Relaxed surfaces of SrNb8O14 (Pbam)

Miller indices refer to the conventional cell with roughly a = 9.3 Å, b = 10.3 Å, c = 6.0 Å. A slab's termination, or an adsorbate's site, needn't be the most stable one. Unless it was free, the lattice is the bulk crystal's, which may come from another functional.

A (110) slab (32 Nb, 56 O and 4 Sr atoms), relaxed in r2SCAN with the first 36 atoms held:
92
Lattice="5.9489 0 0 0 13.8335 0 0 0 29.1574" pbc="T T F"
O 0 12.076 11.911
O 1.468 4.646 12.338
O 4.481 4.646 12.338
Nb 1.376 2.561 12.529
Nb 4.573 2.561 12.529
Nb 2.974 5.988 12.654
O 1.467 7.314 12.845
O 4.482 7.314 12.845
O 1.467 0.468 12.923
O 4.482 0.468 12.923
Nb 0 8.767 13.097
O 1.468 10.242 13.527
O 4.481 10.242 13.527
O 2.974 2.438 13.982
O 0 2.846 13.993
Nb 2.974 0.519 14.263
Sr 0 5.467 14.579
O 2.974 5.467 14.579
Sr 0 12.384 14.579
O 2.974 12.384 14.579
Nb 2.974 10.415 14.894
O 0 8.088 15.164
O 2.974 8.497 15.176
O 1.468 0.693 15.63
O 4.481 0.693 15.63
Nb 0 2.167 16.061
O 1.467 10.467 16.234
O 4.482 10.467 16.234
O 1.467 3.62 16.312
O 4.482 3.62 16.312
Nb 2.974 4.947 16.504
Nb 1.376 8.373 16.629
Nb 4.573 8.373 16.629
O 1.468 6.288 16.819
O 4.481 6.288 16.819
O 0 12.692 17.247
O 2.974 13.097 7.777
O 2.974 2.534 8.1
Sr 0 13.217 8.052
O 0 1.828 8.296
Nb 2.974 4.327 8.47
O 1.439 8.405 8.825
O 4.51 8.405 8.825
Nb 0 9.654 9.144
O 1.35 4.345 9.366
O 4.599 4.345 9.366
O 1.439 11.296 9.384
O 4.51 11.296 9.384
Nb 2.974 12.528 9.489
Nb 1.356 2.164 9.716
Nb 4.593 2.164 9.716
O 1.45 0.128 9.968
O 4.499 0.128 9.968
O 0 6.492 10.578
O 2.974 6.375 10.669
Nb 1.422 7.896 10.697
Nb 4.526 7.896 10.697
Nb 0 4.406 10.884
O 2.974 2.391 11.125
O 2.974 9.277 11.158
Nb 0 0.374 11.467
Nb 1.396 10.653 11.473
Nb 4.553 10.653 11.473
O 2.974 12.044 11.516
O 2.974 12.645 17.483
Nb 1.364 0.294 17.662
Nb 4.585 0.294 17.662
Nb 0 10.554 17.725
O 2.974 1.635 17.984
O 2.974 8.448 18.055
Nb 0 6.546 18.254
Nb 1.395 2.975 18.395
Nb 4.554 2.975 18.395
O 2.974 4.488 18.434
O 0 4.429 18.711
O 1.568 10.781 19.195
O 4.381 10.781 19.195
Nb 2.974 12.205 19.269
Nb 1.34 8.775 19.465
Nb 4.609 8.775 19.465
O 1.542 13.507 19.696
O 4.407 13.507 19.696
O 1.347 6.539 19.812
O 4.602 6.539 19.812
Nb 0 1.144 19.955
O 1.336 2.601 20.356
O 4.612 2.601 20.356
Nb 2.974 6.578 20.769
O 0 8.859 20.858
O 2.974 8.451 20.988
Sr 0 4.457 21.152
O 2.974 5.485 22.167

A (100) slab (32 Nb, 56 O and 4 Sr atoms), relaxed in r2SCAN:
92
Lattice="5.9489 0 0 0 10.2815 0 0 0 34.1601" pbc="T T F"
O 1.43 4.365 7.856
O 4.519 4.365 7.856
O 0 6.922 7.923
O 2.974 7.44 8.443
Nb 0 3.546 8.88
Nb 1.374 5.962 8.885
Nb 4.575 5.962 8.885
O 2.974 0.012 9.948
O 1.468 2.465 10.102
O 4.481 2.465 10.102
Nb 2.974 8.442 10.071
O 2.974 5.255 10.198
O 1.241 7.857 10.322
O 4.708 7.857 10.322
Sr 0 0.068 10.406
Nb 2.974 1.8 11.158
Nb 1.388 4.319 11.262
Nb 4.56 4.319 11.262
Nb 0 6.705 11.406
O 1.473 0.828 12.317
O 4.476 0.828 12.317
O 2.974 3.285 12.344
O 2.974 8.374 12.393
O 0 8.657 12.419
O 0 3.484 12.512
O 1.478 5.937 12.618
O 4.471 5.937 12.618
Nb 0 1.665 13.649
Nb 1.389 9.48 13.596
Nb 4.56 9.48 13.596
Nb 2.974 6.751 13.739
O 1.492 7.667 14.718
O 4.457 7.667 14.718
O 1.461 2.58 14.814
O 4.488 2.58 14.814
Sr 0 5.023 14.783
O 2.974 5.148 14.796
O 2.974 10.262 14.773
Nb 1.367 0.755 15.929
Nb 4.581 0.755 15.929
Nb 2.974 3.409 15.87
Nb 0 8.554 15.858
O 2.974 1.817 16.932
O 0 6.669 16.945
O 1.472 4.223 16.988
O 4.477 4.223 16.988
O 0 1.529 17.215
O 2.974 6.958 17.228
O 1.472 9.364 17.172
O 4.477 9.364 17.172
Nb 1.367 5.896 18.232
Nb 4.581 5.896 18.232
Nb 0 3.414 18.302
Nb 2.974 8.55 18.29
O 1.461 7.721 19.346
O 4.488 7.721 19.346
O 2.974 0.007 19.364
O 1.492 2.527 19.442
O 4.457 2.527 19.442
O 2.974 5.121 19.387
Sr 0 10.164 19.377
Nb 2.974 1.61 20.421
Nb 0 6.806 20.511
Nb 1.389 4.339 20.564
Nb 4.56 4.339 20.564
O 1.478 0.796 21.542
O 4.471 0.796 21.542
O 0 8.625 21.648
O 0 3.516 21.741
O 2.974 3.233 21.767
O 1.473 5.969 21.843
O 4.476 5.969 21.843
O 2.974 8.425 21.816
Nb 0 1.565 22.755
Nb 1.388 9.46 22.898
Nb 4.56 9.46 22.898
Nb 2.974 6.941 23.002
O 1.241 2.716 23.838
O 4.708 2.716 23.838
Sr 0 5.209 23.754
O 2.974 0.114 23.962
Nb 2.974 3.301 24.089
O 1.468 7.606 24.058
O 4.481 7.606 24.058
O 2.974 5.152 24.212
Nb 1.374 0.822 25.275
Nb 4.575 0.822 25.275
Nb 0 8.686 25.28
O 2.974 2.299 25.717
O 0 1.781 26.237
O 1.43 9.506 26.304
O 4.519 9.506 26.304

A (110) slab (32 Nb, 56 O and 4 Sr atoms), relaxed in r2SCAN with the first 35 atoms held:
92
Lattice="5.9489 0 0 0 13.8335 0 0 0 28.8416" pbc="T T F"
O 0 5.884 11.911
O 1.468 12.288 12.338
O 4.481 12.288 12.338
Nb 1.376 10.203 12.529
Nb 4.573 10.203 12.529
Nb 2.974 13.629 12.654
O 1.467 1.122 12.845
O 4.482 1.122 12.845
O 1.467 8.109 12.923
O 4.482 8.109 12.923
Nb 0 2.575 13.097
O 1.468 4.05 13.527
O 4.481 4.05 13.527
O 2.974 10.079 13.982
O 0 10.488 13.993
Nb 2.974 8.161 14.263
Sr 0 6.192 14.579
O 2.974 6.192 14.579
Sr 0 13.109 14.579
O 2.974 13.109 14.579
Nb 2.974 4.223 14.894
O 0 1.896 15.164
O 2.974 2.305 15.176
O 1.468 8.334 15.63
O 4.481 8.334 15.63
Nb 0 9.809 16.061
O 1.467 4.275 16.234
O 4.482 4.275 16.234
O 1.467 11.262 16.312
O 4.482 11.262 16.312
Nb 2.974 12.588 16.504
Nb 1.376 2.181 16.629
Nb 4.573 2.181 16.629
O 1.468 0.096 16.819
O 4.481 0.096 16.819
O 2.974 13.048 6.973
O 2.974 6.884 7.766
Sr 0 0.242 8.025
Sr 0 7.043 8.048
O 2.974 10.138 8.176
O 0 9.473 8.284
Nb 2.974 12.003 8.406
O 1.349 2.072 8.789
O 4.6 2.072 8.789
Nb 0 3.493 9.202
O 1.319 12.003 9.318
O 4.63 12.003 9.318
O 1.447 5.074 9.372
O 4.502 5.074 9.372
Nb 2.974 6.339 9.492
Nb 1.345 9.795 9.723
Nb 4.604 9.795 9.723
O 1.45 7.756 9.96
O 4.499 7.756 9.96
O 0 0.283 10.463
O 2.974 0.208 10.707
Nb 1.401 1.744 10.773
Nb 4.548 1.744 10.773
Nb 0 12.018 10.907
O 2.974 10.076 11.09
O 2.974 3.092 11.157
Nb 1.379 4.463 11.465
Nb 4.57 4.463 11.465
O 2.974 5.853 11.491
Nb 0 8.014 11.472
O 0 6.493 17.259
O 2.974 6.464 17.46
Nb 0 4.365 17.731
Nb 1.373 7.94 17.665
Nb 4.575 7.94 17.665
O 2.974 2.288 18.027
O 2.974 9.286 17.984
Nb 0 0.31 18.276
Nb 1.414 10.648 18.478
Nb 4.535 10.648 18.478
O 2.974 12.155 18.465
O 0 12.065 18.599
O 1.563 4.579 19.186
O 4.386 4.579 19.186
Nb 2.974 6.041 19.262
Nb 1.351 2.592 19.467
Nb 4.598 2.592 19.467
O 1.405 0.375 19.74
O 4.544 0.375 19.74
O 1.536 7.287 19.705
O 4.412 7.287 19.705
Nb 0 8.792 20.001
O 1.408 10.116 20.319
O 4.541 10.116 20.319
Nb 2.974 0.443 20.713
O 0 2.652 20.85
O 2.974 2.247 21.054

A (101) slab (48 Nb, 84 O and 6 Sr atoms), relaxed in r2SCAN:
138
Lattice="10.2815 0 0 0 11.0021 0 0 0 30.3899" pbc="T T F"
O 2.479 2.2 7.097
O 8.482 6.765 7.306
O 6.726 9.177 7.74
O 7.615 0.841 7.881
Nb 9.737 5.719 8.381
Nb 1.62 2.722 8.5
O 1.265 4.662 8.474
Nb 8.487 8.28 8.455
Nb 6.014 10.759 8.493
O 5.198 1.595 8.937
O 10.206 1.938 8.901
O 9.476 10.018 8.868
O 6.064 4.599 8.975
O 4.419 9.86 9.051
Sr 5.242 7.136 9.222
Nb 8.714 0.819 9.389
Nb 0.707 8.678 9.444
Nb 4.575 3.461 9.518
Nb 1.712 6.174 9.834
O 2.649 7.919 9.825
O 8.809 4.999 9.987
O 3.625 5.269 10.004
O 2.616 2.541 10.093
O 6.956 10.736 10.107
O 7.588 7.814 10.164
O 1.8 10.431 10.157
O 7.777 2.395 10.261
Nb 9.418 6.873 10.69
Nb 6.859 4.19 10.787
Nb 3.476 9.722 10.816
Nb 5.962 1.537 10.908
O 9.359 0.57 11.359
O 6.011 6.044 11.398
O 5.071 8.646 11.421
O 10.27 8.708 11.386
O 4.254 0.411 11.47
O 0.775 5.79 11.507
Sr 10.103 3.182 11.704
Nb 4.343 4.925 11.934
Nb 3.465 2.312 12
Nb 0.749 10.555 12.111
Nb 6.745 7.822 12.152
O 1.543 1.389 12.576
O 2.538 4.048 12.605
O 8.386 6.899 12.588
O 2.583 9.572 12.611
O 7.76 3.979 12.702
O 7.635 9.493 12.715
O 6.688 1.181 12.772
O 3.26 6.599 12.77
Nb 5.926 3.015 13.21
Nb 8.571 0.246 13.309
Nb 9.478 8.598 13.397
Nb 1.669 5.697 13.461
O 4.241 2.004 13.941
O 9.37 2.138 13.894
O 5.125 4.84 13.933
O 10.27 4.788 13.968
O 0.858 7.474 13.984
O 6.001 7.685 13.953
Sr 5.075 10.37 13.963
Nb 0.762 1.028 14.439
Nb 1.678 9.391 14.477
Nb 8.56 3.919 14.592
Nb 4.333 6.666 14.689
O 2.594 0.152 15.116
O 6.946 3.016 15.122
O 3.559 8.49 15.136
O 7.661 0.097 15.169
O 2.521 5.66 15.221
O 1.805 2.741 15.268
O 7.735 5.605 15.274
O 8.7 8.269 15.254
Nb 9.473 10.093 15.701
Nb 3.419 1.838 15.798
Nb 6.819 7.369 15.913
Nb 5.903 4.729 15.951
O 5.129 0.969 16.422
O 9.382 3.753 16.449
Sr 10.216 6.389 16.426
O 0.86 9.074 16.437
O 5.999 9.285 16.405
O 10.266 0.917 16.457
O 4.23 3.619 16.496
Nb 6.81 0.06 16.929
Nb 4.337 8.161 16.993
Nb 3.43 5.511 17.081
Nb 0.785 2.742 17.18
O 1.547 4.576 17.618
O 8.401 10.16 17.62
O 2.619 1.778 17.688
O 2.495 7.266 17.675
O 7.679 1.709 17.784
O 6.684 4.369 17.814
O 7.724 7.187 17.779
O 3.246 9.861 17.802
Nb 1.604 8.937 18.238
Nb 5.89 6.204 18.279
Nb 8.606 3.445 18.39
Nb 9.483 0.832 18.456
Sr 4.962 2.575 18.686
O 9.395 5.346 18.92
O 5.916 10.969 18.883
O 4.218 5.187 19.031
O 5.129 8.051 19.004
O 10.211 8.113 18.969
O 0.87 10.715 18.992
Nb 0.821 4.22 19.482
Nb 1.719 1.567 19.603
Nb 8.616 7.037 19.573
Nb 4.277 9.886 19.7
O 2.636 3.362 20.129
O 6.941 6.328 20.233
O 2.448 8.945 20.226
O 7.757 3.216 20.297
O 1.816 6.024 20.283
O 8.765 0.488 20.386
O 3.668 0.758 20.403
O 7.79 8.84 20.565
Nb 6.853 10.585 20.556
Nb 9.716 2.297 20.872
Nb 5.848 8.082 20.945
Nb 3.573 4.938 21.001
Sr 0.101 9.623 21.168
O 9.56 6.899 21.339
O 0.924 1.158 21.415
O 5.066 3.819 21.489
O 0.057 4.163 21.453
O 4.335 6.741 21.521
O 6.406 1.095 21.915
Nb 6.761 3.035 21.89
Nb 0.874 6 21.897
Nb 3.346 8.48 21.935
Nb 4.597 0.038 22.009
O 2.474 4.916 22.509
O 1.585 7.582 22.649
O 3.341 9.994 23.084
O 7.62 3.557 23.292

A (111) slab (48 Nb, 84 O and 6 Sr atoms), relaxed in r2SCAN with the first 64 atoms held:
138
Lattice="11.0021 0 0 3.2166 11.4347 0 0 0 29.744" pbc="T T F"
O 6.62 1.064 12.239
O 7.226 4.082 12.2
Nb 4.801 0.17 12.322
O 9.022 9.766 12.267
O 8.256 7.04 12.384
O 3.82 2.035 12.649
O 9.299 1.952 12.646
Sr 4.569 4.864 12.622
O 10.07 4.864 12.622
O 5.318 7.694 12.595
O 10.841 7.777 12.598
O 6.177 10.582 12.622
Sr 11.678 10.582 12.622
O 0.882 2.689 12.86
Nb 4.337 9.559 12.922
O 1.912 5.647 13.045
O 2.517 8.665 13.005
O 3.333 11.397 12.977
Nb 7.531 2.506 13.592
Nb 8.23 5.259 13.612
Nb 9.159 8.237 13.613
Nb 10.181 3.293 14.05
O 5.638 3.001 14.42
O 6.41 5.746 14.367
O 4.775 0.302 14.481
O 7.392 8.657 14.546
Nb 3.871 2.008 14.665
Nb 5.5 7.699 14.667
Nb 6.289 10.428 14.74
O 3.732 6.614 14.815
O 2.19 0.925 14.929
O 7.712 0.872 14.866
O 2.961 3.769 14.872
O 9.211 6.667 14.878
O 10.07 9.487 14.872
Nb 2.849 8.546 15.004
Nb 2.05 5.531 15.079
Nb 3.638 11.274 15.077
O 12.748 10.316 15.198
O 11.285 4.538 15.324
O 12.148 7.237 15.263
O 10.513 1.793 15.377
Nb 6.742 4.246 15.694
Nb 8.694 2.28 16.132
Nb 10.981 10.736 16.131
Nb 9.392 5.033 16.152
O 4.009 1.892 16.699
O 6.62 10.309 16.739
O 5.805 7.576 16.766
Nb 4.801 9.415 16.822
O 5.039 4.85 16.884
Sr 1.352 2.674 17.122
O 6.853 2.674 17.122
O 2.102 5.504 17.095
O 7.624 5.587 17.098
O 2.961 8.392 17.122
Sr 8.462 8.392 17.122
O 9.299 11.197 17.146
O 3.82 11.279 17.149
O 8.668 0.499 17.36
Nb 12.123 7.369 17.422
O 9.698 3.457 17.544
O 10.303 6.474 17.505
O 11.118 9.207 17.477
O 9.729 3.215 7.752
O 10.321 6.441 7.848
O 9.028 0.516 7.951
O 6.331 1.352 8.133
O 12.545 9.016 8.064
Nb 8.18 2.283 8.164
O 7.1 4.014 8.249
O 1.45 4.297 8.2
O 8.448 9.868 8.155
Sr 1.032 1.759 8.314
Sr 8.074 7.284 8.304
Nb 4.441 0.363 8.377
O 3.409 2.13 8.539
O 5.767 11.008 8.463
Nb 10.723 4.813 9.024
Nb 11.413 7.585 9.057
Nb 12.333 10.485 9.237
Nb 2.358 5.431 9.543
O 8.12 2.44 10.021
O 8.806 5.269 9.969
O 6.134 6.052 10.006
O 9.674 7.989 9.963
O 10.607 10.861 10.024
Nb 7.037 4.34 10.108
Nb 8.7 9.94 10.127
Nb 6.291 1.215 10.231
O 6.905 8.786 10.197
O 10.228 0.113 10.369
O 10.933 3.082 10.351
O 5.43 3.186 10.442
Nb 6.06 10.779 10.382
Nb 3.683 2.045 10.51
O 12.289 8.961 10.591
O 1.778 1.116 10.699
O 3.561 6.717 10.725
Nb 5.29 7.757 10.732
O 4.355 9.395 10.65
O 2.729 4.004 10.852
Nb 9.992 6.445 11.237
Nb 11.907 4.488 11.612
Nb 12.627 7.253 11.623
Nb 11.004 1.508 11.658
Nb 4.329 0.318 18.122
Nb 5.012 3.032 18.109
Nb 5.93 5.987 18.148
Nb 6.958 1.066 18.603
O 3.153 3.522 18.799
O 2.398 0.782 18.884
Nb 2.383 5.422 18.997
Nb 3.87 11.308 19.038
O 4.718 9.575 19.084
O 11.664 4.326 19.19
O 4.109 6.519 19.165
O 7.14 7.254 19.224
Nb 2.971 8.261 19.182
O 6.067 4.486 19.323
O 7.87 10.042 19.388
Nb 9.789 3.243 19.471
Nb 10.883 6.215 19.499
Nb 11.482 9.166 19.466
O 10.905 1.633 19.622
O 13.226 10.19 19.561
O 8.099 2.459 19.75
O 10.489 10.955 19.847
Nb 3.53 2.021 20.304
O 9.991 8.003 20.28
O 9.51 4.799 20.41
Nb 8.027 8.435 20.392
Nb 6.099 2.852 20.709
Nb 5.49 0.215 20.825
O 4.364 3.41 21.39
O 3.666 0.497 21.483
O 6.455 1.42 21.966
O 7.388 8.579 21.976
